Relaxed point defects in Li3In3SiTe4Se4 (P2)

Each is one defect in a periodic cell, named by the atoms that it adds and removes. Nearby atoms may have rearranged, and its site needn't be the most stable one. Unless it was free, the lattice is the bulk crystal's, which may come from another functional.

In in place of one Te atom (In13Li12Se16Si4Te15, charge +4, atomic moments summing to 0.6 μB), loosely relaxed in r2SCAN+rVV10:
60
Lattice="0.2017 0 12.6827 0.1008 11.319 6.3413 -12.1264 0 6.3387" pbc="T T T"
In -3.084 0.097 3.003
In -0.486 3.794 3.652
Te -1.47 1.397 4.972
Se -4.318 3.916 4.956
In -5.826 5.596 6.315
Si -2.973 2.863 6.453
In 0.096 5.642 6.544
Se -7.546 3.941 7.634
Se -1.435 3.897 7.782
Se -1.31 10.05 7.897
Te -4.565 1.695 7.983
Te -4.187 7.006 7.978
Li -8.857 5.194 9.417
In -5.963 8.583 9.415
In -2.92 0.042 9.512
Li -2.865 5.123 9.478
In 0.138 8.571 9.476
Te -7.328 1.871 10.976
Te -7.627 7.046 10.982
Te -1.502 6.973 11.006
Se -4.464 10.045 10.969
Te -1.282 1.689 11.075
Se -4.351 4.004 11.172
Se -10.223 4.271 11.365
Si -2.936 2.858 12.534
Li -5.865 0.069 12.624
In -5.895 5.616 12.585
Li -8.971 8.789 12.606
Li -2.78 8.887 12.552
Si -8.858 2.936 12.701
Li -5.858 11.277 12.74
Se -1.534 4.152 13.883
Se -7.445 4.065 14.068
Te -4.16 7.117 14.134
Te -10.495 1.832 14.231
Te -4.466 1.834 14.238
Te -10.212 7.051 14.35
Se -1.25 9.944 14.338
Se -7.436 9.988 14.328
Li -3.257 5.052 15.563
In -8.868 0.131 15.711
Li -9.074 4.996 15.797
In -5.84 8.477 15.819
In -8.626 11.109 16.274
Te -7.063 1.663 17.261
Te -7.477 6.815 17.339
Te -1.375 6.775 17.305
Se -4.364 9.943 17.403
Se -10.495 9.945 17.499
Se -10.418 3.683 17.703
Si -8.381 3.309 18.476
In -11.832 5.639 18.945
Li 0.286 11.294 18.918
Li -8.792 8.617 19.002
Li -2.711 8.741 18.956
Li -11.762 11.224 19.253
Se -7.258 10.015 20.502
Te -10.147 6.939 20.663
In -11.826 8.533 22.216
Se -10.286 10.069 23.684

One interstitial Li atom (In24Li25Se32Si8Te32, charge +1), relaxed in r2SCAN+rVV10:
121
Lattice="12.2273 -11.319 0.0026 -12.2273 -11.319 -0.0026 -0.2017 -11.319 -12.6827" pbc="T T T"
Si 2.827 -31.013 -12.653
In -0.214 -28.444 -12.675
Li -9.378 -25.165 -12.676
Li -3.256 -25.166 -12.678
Li 8.967 -25.129 -12.674
Li -0.201 -22.62 -12.681
Li -6.26 -22.709 -12.617
In -6.352 -17.066 -12.643
Se -1.825 -29.962 -11.27
Se -7.929 -18.644 -11.263
Se -1.856 -18.639 -11.305
Se 4.29 -18.64 -11.269
Te -4.617 -26.956 -11.084
Te 1.5 -26.955 -11.088
Se -1.679 -23.922 -11.06
Se 4.43 -23.918 -11.053
Te -10.966 -20.889 -11.109
Te -4.848 -20.891 -11.129
Te 1.266 -20.879 -11.114
Te 7.373 -20.891 -11.124
Te -4.608 -15.617 -11.078
Te 1.505 -15.643 -11.071
Se -1.668 -12.598 -11.056
Se -7.808 -23.934 -11.042
In -6.254 -25.371 -9.517
In -0.151 -25.38 -9.514
In 5.951 -25.372 -9.51
In -9.319 -22.464 -9.496
In -3.193 -22.464 -9.511
In 2.892 -22.466 -9.516
In 9.016 -22.464 -9.529
Li -9.324 -17.42 -9.511
Li -3.213 -17.43 -9.518
Li 2.912 -17.431 -9.508
Li 9.022 -17.42 -9.516
In -0.151 -14.062 -9.513
Se -4.731 -23.917 -7.974
Se 1.377 -23.922 -7.967
Te -1.808 -15.643 -7.954
Se -4.723 -12.616 -7.987
Se 1.365 -12.599 -7.969
Te -1.802 -26.954 -7.94
Te -7.676 -20.889 -7.903
Te -1.566 -20.878 -7.913
Te 4.547 -20.892 -7.898
Te -7.913 -15.637 -7.945
Te 4.306 -15.616 -7.949
Te -1.563 -9.57 -7.92
Se -10.705 -18.643 -7.759
Se -4.591 -18.64 -7.758
Se 7.627 -18.644 -7.764
Se 1.555 -18.639 -7.722
Li 5.956 -22.71 -6.407
Si 9.098 -19.695 -6.372
In 6.05 -17.065 -6.385
Li -3.152 -13.845 -6.352
In -0.09 -5.806 -6.352
Li 2.951 -25.168 -6.348
Li -3.148 -25.147 -6.344
Li -6.211 -22.632 -6.344
Li -0.099 -22.619 -6.345
Si -9.266 -19.714 -6.341
Si -3.159 -19.718 -6.341
Si 2.97 -19.745 -6.323
In -6.215 -17.137 -6.345
In -0.118 -17.135 -6.342
Li 2.957 -13.811 -6.348
Li -0.101 -11.307 -6.34
Se -7.835 -18.637 -4.925
Se -1.723 -18.644 -4.921
Se 4.365 -18.519 -4.929
Te -4.678 -9.742 -4.894
Se -1.727 -7.321 -4.927
Te -4.747 -20.894 -4.783
Te 1.371 -20.873 -4.751
Te -4.507 -15.635 -4.758
Te 1.589 -15.609 -4.777
Te 1.374 -9.578 -4.783
Se -1.571 -23.914 -4.717
Te -10.627 -15.638 -4.743
Te 7.725 -15.627 -4.724
Se -7.692 -12.624 -4.714
Se -1.562 -12.628 -4.721
Se 4.536 -12.6 -4.714
In -0.062 -25.387 -3.181
In -3.109 -22.462 -3.177
In 2.962 -22.532 -3.195
Li 6.065 -19.491 -3.172
Li -3.111 -17.418 -3.176
Li 2.923 -17.361 -3.174
In -6.163 -14.094 -3.173
In -0.038 -14.07 -3.162
In 6.063 -14.035 -3.172
In 3.008 -11.143 -3.168
Li 3.012 -6.098 -3.168
Li -3.023 -6.036 -3.173
In -3.061 -11.213 -3.148
Te -1.475 -20.898 -1.561
Te -7.821 -15.633 -1.589
Te -1.702 -15.637 -1.603
Te 4.403 -15.629 -1.622
Se -10.765 -12.628 -1.625
Se -4.638 -12.622 -1.632
Se 1.472 -12.596 -1.627
Se 7.59 -12.601 -1.628
Te -1.469 -9.555 -1.592
Te 4.646 -9.575 -1.563
Te -1.69 -4.288 -1.566
Te -7.648 -9.741 -1.453
Se -4.493 -18.637 -1.422
Se 1.625 -18.64 -1.417
Se 1.624 -7.324 -1.423
Se -4.463 -7.199 -1.416
Li 0 -22.627 -0.003
Si -3.062 -19.715 -0.006
Li 3.049 -13.831 -0.002
Li 6.109 -11.313 -0.002
Si -3.069 -8.425 -0.022
Si 3.059 -8.398 -0.003
In 0.018 -5.815 -0.003
In 6.115 -5.817 0

In in place of one Li atom (In25Li23Se32Si8Te32, charge +2), relaxed in r2SCAN+rVV10:
120
Lattice="12.2273 -11.319 0.0026 -12.2273 -11.319 -0.0026 -0.2017 -11.319 -12.6827" pbc="T T T"
Li -9.307 -25.197 -12.665
Li 2.849 -25.141 -12.675
Li -6.276 -22.64 -12.651
Si -3.265 -19.724 -12.674
In 5.894 -17.12 -12.663
Si -3.284 -30.977 -12.647
Se -1.782 -29.992 -11.259
Se 4.303 -18.66 -11.267
Se -7.952 -18.62 -11.262
Te 7.37 -20.91 -11.155
Se -1.831 -18.653 -11.249
Te -4.586 -26.964 -11.102
Te 1.505 -26.949 -11.076
Se -7.756 -23.972 -11.052
Se -1.683 -23.918 -11.055
Se 4.425 -23.901 -11.055
Te -4.854 -20.88 -11.099
Te 1.266 -20.883 -11.126
Te 1.54 -15.67 -11.134
Te -4.623 -15.643 -11.06
Se -1.68 -12.645 -11.059
Te -10.892 -20.839 -11.01
In -6.22 -25.431 -9.485
In -0.163 -25.375 -9.512
In 5.934 -25.369 -9.522
In -9.226 -22.572 -9.455
In -3.21 -22.467 -9.513
In 2.888 -22.451 -9.511
In 8.993 -22.382 -9.464
Li -9.303 -17.37 -9.49
Li -3.212 -17.433 -9.505
Li 2.923 -17.445 -9.508
Li 9.036 -17.431 -9.51
In -0.05 -14.155 -9.487
Se -4.736 -23.921 -7.965
Se 1.369 -23.921 -7.977
Se -4.717 -12.605 -7.997
Se 1.372 -12.61 -7.955
Te -1.806 -26.959 -7.939
Te -7.668 -20.873 -7.927
Te -1.58 -20.897 -7.891
Te 4.527 -20.899 -7.89
Te 4.313 -15.653 -7.933
Te -7.924 -15.602 -7.911
Te -1.806 -15.628 -7.948
Te -1.538 -9.549 -7.902
Se 7.643 -18.651 -7.764
Se -10.692 -18.624 -7.766
Se -4.601 -18.644 -7.753
Se 1.502 -18.642 -7.765
Li -3.171 -25.175 -6.353
Li -0.096 -22.629 -6.358
Li 2.933 -25.128 -6.334
Li -6.215 -22.629 -6.342
Si -9.268 -19.716 -6.346
Si -3.163 -19.716 -6.338
Si 2.946 -19.7 -6.346
Si 9.079 -19.7 -6.334
In 6.012 -17.157 -6.34
In -6.215 -17.125 -6.342
In -0.103 -17.133 -6.335
Li 2.968 -13.856 -6.327
Li -3.138 -13.81 -6.346
Li -6.215 -11.321 -6.342
Li -0.106 -11.311 -6.323
In -0.1 -5.813 -6.347
Se 4.382 -18.651 -4.915
Se -7.83 -18.644 -4.931
Se -1.739 -18.625 -4.918
Se -1.705 -7.322 -4.917
Te -4.763 -20.873 -4.756
Te 1.336 -20.868 -4.779
Te -4.508 -15.603 -4.77
Te -4.729 -9.579 -4.792
Te 1.376 -9.578 -4.791
Se -1.575 -23.928 -4.726
Te 7.712 -15.653 -4.746
Te -10.626 -15.628 -4.735
Te 1.603 -15.64 -4.742
Se -7.714 -12.605 -4.686
Se -1.572 -12.603 -4.705
Se 4.533 -12.602 -4.716
In -3.205 -22.571 -3.228
In 3.031 -22.382 -3.214
Li -3.127 -17.371 -3.194
Li 2.99 -17.431 -3.168
In 12.074 -14.154 -3.192
In -0.039 -14.057 -3.17
In 6.018 -14.111 -3.197
In -6.138 -14.049 -3.159
In -3.091 -11.132 -3.171
In 3.007 -11.148 -3.169
Li -3.126 -6.126 -3.174
Li 3.009 -6.114 -3.176
Te -1.539 -20.839 -1.674
Te -7.807 -15.643 -1.624
Te -1.707 -15.63 -1.606
Te 4.384 -15.645 -1.579
Se 7.552 -12.652 -1.629
Se -10.75 -12.645 -1.625
Se -4.628 -12.582 -1.626
Se 1.48 -12.599 -1.627
Te -1.469 -9.563 -1.556
Te 4.65 -9.561 -1.582
Te -7.573 -9.591 -1.525
Te -1.743 -4.35 -1.547
Se 1.579 -18.673 -1.421
Se -4.478 -18.62 -1.421
Se -4.507 -7.34 -1.414
Se 1.627 -7.333 -1.432
In -0.001 -22.498 0.001
Si 3.081 -19.658 -0.034
In 0 -17.094 0.001
Li 9.104 -13.877 -0.016
Li -3.051 -13.822 -0.006
Li -0.001 -11.309 0
Li 6.074 -11.32 -0.03
Si 3.061 -8.404 -0.007
In -0.001 -5.87 0.001
In -6.097 -5.801 -0.018

In in place of one Si atom (In25Li24Se32Si7Te32, charge -1), relaxed in r2SCAN+rVV10:
120
Lattice="12.2273 -11.319 0.0026 -12.2273 -11.319 -0.0026 -0.2017 -11.319 -12.6827" pbc="T T T"
Li -3.266 -25.132 -12.651
Li 5.909 -22.637 -12.671
Si -3.252 -19.708 -12.677
In -0.206 -17.122 -12.674
In -6.301 -17.112 -12.569
Li -0.189 -11.33 -12.644
Se -1.844 -29.904 -11.312
Se -1.815 -18.635 -11.251
Se 4.283 -18.62 -11.27
Te 1.48 -26.99 -11.113
Te -4.628 -26.939 -11.075
Te -4.838 -20.915 -11.137
Te 1.274 -20.901 -11.127
Te 7.381 -20.891 -11.118
Te -4.545 -15.556 -11.084
Te 1.489 -15.605 -11.086
Se -1.698 -12.635 -11.054
Se -7.815 -23.879 -11.032
Se -1.659 -23.923 -11.05
Se 4.439 -23.942 -11.049
Se -7.743 -18.553 -11.047
Te -11.165 -20.956 -10.942
In -6.289 -25.35 -9.522
In -0.135 -25.405 -9.533
In 6.001 -25.366 -9.498
In -9.423 -22.471 -9.488
In -3.202 -22.47 -9.519
In 2.919 -22.471 -9.514
In 9.045 -22.448 -9.522
Li -9.271 -17.365 -9.493
Li -3.228 -17.415 -9.517
Li 2.896 -17.398 -9.515
Li 9.023 -17.407 -9.513
In -0.173 -14.061 -9.489
Se -4.732 -23.928 -7.972
Se 1.37 -23.925 -7.987
Se -4.718 -12.559 -7.96
Te -1.794 -26.946 -7.933
Te -7.718 -20.944 -7.882
Te -1.567 -20.904 -7.897
Te 4.553 -20.881 -7.918
Te -1.82 -15.654 -7.931
Te -7.897 -15.584 -7.917
Te 4.314 -15.625 -7.938
Se 1.351 -12.663 -7.905
Te -1.559 -9.527 -7.929
Se -4.599 -18.657 -7.763
Se -10.676 -18.613 -7.753
Se 1.517 -18.63 -7.763
Se 7.638 -18.629 -7.757
Li 2.934 -25.152 -6.352
Si 2.952 -19.718 -6.351
In -6.212 -17.131 -6.353
Li -3.157 -25.155 -6.341
Li -0.1 -22.647 -6.345
Li 6.029 -22.602 -6.333
Si -9.266 -19.718 -6.335
Si -3.157 -19.722 -6.343
Si 9.07 -19.715 -6.339
In -0.102 -17.131 -6.331
In 6.008 -17.134 -6.34
Li -3.157 -13.826 -6.341
Li 2.978 -13.835 -6.327
Li -0.116 -11.285 -6.349
Li 6.012 -11.329 -6.337
In -0.094 -5.816 -6.341
Se -1.715 -18.657 -4.921
Se -7.831 -18.632 -4.922
Se 4.362 -18.613 -4.933
Se -1.725 -7.31 -4.924
Te -4.748 -20.904 -4.789
Te 1.404 -20.943 -4.804
Te -4.494 -15.655 -4.753
Te 1.583 -15.587 -4.764
Se -7.664 -12.661 -4.779
Te 1.36 -9.564 -4.765
Te -4.756 -9.527 -4.754
Se -1.582 -23.927 -4.711
Te -10.628 -15.625 -4.746
Te 7.707 -15.626 -4.745
Se -1.595 -12.56 -4.723
Se 4.542 -12.606 -4.694
In -0.024 -25.349 -3.161
In -3.113 -22.47 -3.165
In 3.109 -22.469 -3.196
Li -3.086 -17.416 -3.166
Li 2.959 -17.368 -3.189
In -6.141 -14.061 -3.195
In -0.089 -14.049 -3.181
In 2.993 -11.153 -3.168
In -3.132 -11.13 -3.16
Li -3.109 -6.088 -3.166
Li 3.017 -6.08 -3.168
In 6.046 -14.085 -3.146
Se -10.726 -12.559 -1.656
Te -7.377 -9.635 -1.744
Se 1.429 -18.555 -1.636
Te 4.431 -15.67 -1.567
Te -7.804 -15.605 -1.599
Te -1.771 -15.557 -1.598
Se -4.616 -12.635 -1.63
Se 1.473 -12.622 -1.632
Se 7.572 -12.603 -1.631
Te -1.469 -9.57 -1.563
Te 4.638 -9.583 -1.556
Te -1.686 -4.299 -1.608
Te -1.477 -20.916 -1.547
Se -4.499 -18.636 -1.432
Se -4.471 -7.263 -1.37
Se 1.629 -7.301 -1.413
In -0.015 -17.113 -0.113
Si -3.063 -19.709 -0.007
In 3.057 -19.732 0.002
Li 3.056 -13.87 0.002
Li -9.17 -13.791 -0.003
Li 9.178 -13.812 -0.03
Li -6.126 -11.329 -0.041
Li 0.002 -11.317 -0.01
Si 3.057 -8.391 0
In 6.118 -5.802 -0.008
